Relaxed point defects in Rh3SnInSe2 (R-3m)

Each is one defect in a periodic cell, named by the atoms that it adds and removes. Nearby atoms may have rearranged, and its site needn't be the most stable one. Unless it was free, the lattice is the bulk crystal's, which may come from another functional.

One Se vacancy (In12Rh36Se23Sn12), relaxed in r2SCAN+rVV10:
83
Lattice="-11.2567 0 0 5.6283 -9.7486 0 -16.885 9.7486 14.1555" pbc="T T T"
In -8.431 -4.873 0.008
In -2.819 -4.862 0.008
In -5.635 -0.007 0.008
Se -5.628 -3.247 0.608
Se -2.843 -8.128 0.658
Se 2.833 -8.143 0.658
Se 0.009 -3.22 0.658
Rh -2.905 -6.467 2.349
Rh -9.778 -3.996 2.349
Rh -11.293 -1.533 2.349
Rh -9.91 0.738 2.349
Rh -4.202 0.721 2.349
Rh -12.568 0.801 2.349
Sn -5.635 -6.566 2.41
Rh -8.536 -6.514 2.377
Sn 0 -6.497 2.384
Rh -6.961 -4.185 2.362
Rh -1.345 -4.132 2.377
Rh -4.15 -3.933 2.362
Sn -8.499 -1.583 2.41
Rh -5.774 -1.625 2.362
Sn -2.751 -1.594 2.41
Rh -7.004 0.904 2.377
Se -8.431 -4.877 4.129
Se -2.815 -4.86 4.129
Se -5.639 -0.005 4.129
In -11.252 -3.151 4.678
In -5.628 -3.247 4.704
In -13.99 1.574 4.678
In -8.529 1.583 4.678
Se -14.073 -1.625 5.306
Se -8.439 -1.623 5.306
Se -16.885 3.252 5.311
Se -11.258 3.255 5.306
Rh -9.917 -2.337 7.036
Rh -13.952 0.012 7.036
Rh -9.901 2.332 7.036
Rh -11.157 -4.873 7.067
Sn -8.455 -4.876 7.06
Rh -5.507 -4.872 7.07
Sn -2.805 -4.881 7.06
Rh -12.731 -2.531 7.069
Rh -7.096 -2.54 7.07
Rh -4.282 -2.33 7.07
Sn -11.257 0.002 7.086
Rh -8.326 -0.008 7.069
Sn -5.626 0.015 7.06
Rh -15.529 2.354 7.067
Rh -12.714 2.545 7.069
Rh -7.084 2.526 7.067
Se -11.253 -3.242 8.824
Se -5.628 -3.247 8.842
Se -14.069 1.621 8.824
Se -8.449 1.628 8.824
In -14.081 -1.631 9.422
In -8.431 -1.627 9.422
In -16.885 3.252 9.429
In -11.259 3.264 9.422
Se -16.882 0.008 10.034
Se -11.257 0.002 9.992
Se -19.696 4.871 10.034
Se -14.077 4.876 10.034
Rh -18.249 -0.89 11.789
Rh -12.623 -0.886 11.757
Rh -15.434 -0.731 11.801
Rh -9.804 -0.737 11.757
Sn -19.702 1.627 11.781
Rh -16.986 1.628 11.803
Sn -14.07 1.624 11.781
Rh -11.343 1.63 11.757
Rh -21.059 3.987 11.801
Rh -15.428 3.976 11.803
Rh -12.616 4.141 11.789
Rh -18.241 4.151 11.803
Sn -22.513 6.501 11.812
Rh -19.79 6.504 11.789
Sn -16.883 6.504 11.781
Rh -14.161 6.499 11.801
Se -22.52 3.231 13.549
Se -25.343 8.142 13.549
Se -19.678 8.131 13.549
Se -16.885 3.252 13.569
In -11.257 0.002 14.092
